Relaxed structures: KNaC2

In KNaC2, a fraction x of the K atoms was replaced by Cs. Every composition used one cell of 8 atoms with 2 of these sites, and the atoms and the lattice relaxed.

KNaC2 (Pmmn), relaxed in r2SCAN (our DFT code):
{"group": "Pmmn", "origin": 2, "cell": {"a": 4.322, "b": 5.361, "c": 6.886}, "sites": [["C", "4e", 0.25, 0.1329, 0.2871], ["K", "2a", 0.25, 0.25, 0.8562], ["Na", "2b", 0.25, 0.75, 0.5163]]}

KNaC2 (Pmmn), relaxed in PBEsol (our DFT code):
{"group": "Pmmn", "origin": 2, "cell": {"a": 4.28, "b": 5.33, "c": 6.881}, "sites": [["C", "4e", 0.25, 0.1315, 0.285], ["K", "2a", 0.25, 0.25, 0.8581], ["Na", "2b", 0.25, 0.75, 0.5155]]}

KNaC2 (Pmmn), relaxed in LDA (CP2K):
{"group": "Pmmn", "origin": 2, "cell": {"a": 4.15, "b": 5.217, "c": 6.713}, "sites": [["C", "4e", 0.25, 0.1298, 0.2836], ["K", "2a", 0.25, 0.25, 0.8598], ["Na", "2b", 0.25, 0.75, 0.5128]]}

CsKNa2C4 (Pmm2), relaxed in PBEsol (our DFT code):
{"group": "Pmm2", "cell": {"a": 4.415, "b": 5.431, "c": 7.155}, "sites": [["C", "2g", 0, 0.1164, 0.701], ["C", "2h", 0.5, 0.3837, 0.3011], ["Cs", "1a", 0, 0, 0.1424], ["K", "1d", 0.5, 0.5, 0.8508], ["Na", "1b", 0, 0.5, 0.4864], ["Na", "1c", 0.5, 0, 0.5163]]}

CsKNa2C4 (Pmm2), relaxed in rMS-RPBEl (VASP):
{"group": "Pmm2", "cell": {"a": 4.611, "b": 5.6, "c": 7.424}, "sites": [["C", "2g", 0, 0.1134, 0.6988], ["C", "2h", 0.5, 0.3867, 0.3064], ["Cs", "1a", 0, 0, 0.1426], ["K", "1d", 0.5, 0.5, 0.8456], ["Na", "1b", 0, 0.5, 0.4879], ["Na", "1c", 0.5, 0, 0.5134]]}

CsKNa2C4 (Pmm2), relaxed in LDA (CP2K):
{"group": "Pmm2", "cell": {"a": 4.289, "b": 5.328, "c": 6.971}, "sites": [["C", "2g", 0, 0.1179, 0.6991], ["C", "2h", 0.5, 0.3822, 0.3031], ["Cs", "1a", 0, 0, 0.1385], ["K", "1d", 0.5, 0.5, 0.8569], ["Na", "1b", 0, 0.5, 0.4874], ["Na", "1c", 0.5, 0, 0.5128]]}

CsNaC2 (Pmmn), relaxed in r2SCAN (our DFT code):
{"group": "Pmmn", "origin": 2, "cell": {"a": 4.56, "b": 5.551, "c": 7.408}, "sites": [["C", "4e", 0.25, 0.1367, 0.3138], ["Cs", "2a", 0.25, 0.25, 0.8546], ["Na", "2b", 0.25, 0.75, 0.5147]]}

CsNaC2 (Pmmn), relaxed in PBEsol (our DFT code):
{"group": "Pmmn", "origin": 2, "cell": {"a": 4.501, "b": 5.494, "c": 7.346}, "sites": [["C", "4e", 0.25, 0.1349, 0.3097], ["Cs", "2a", 0.25, 0.25, 0.8559], ["Na", "2b", 0.25, 0.75, 0.5143]]}

CsNaC2 (Pmmn), relaxed in rMS-RPBEl (VASP):
{"group": "Pmmn", "origin": 2, "cell": {"a": 4.735, "b": 5.674, "c": 7.665}, "sites": [["C", "4e", 0.25, 0.1381, 0.3134], ["Cs", "2a", 0.25, 0.25, 0.8517], ["Na", "2b", 0.25, 0.75, 0.5065]]}

CsNaC2 (Pmmn), relaxed in LDA (CP2K):
{"group": "Pmmn", "origin": 2, "cell": {"a": 4.39, "b": 5.396, "c": 7.168}, "sites": [["C", "4e", 0.25, 0.1336, 0.3135], ["Cs", "2a", 0.25, 0.25, 0.8607], ["Na", "2b", 0.25, 0.75, 0.512]]}
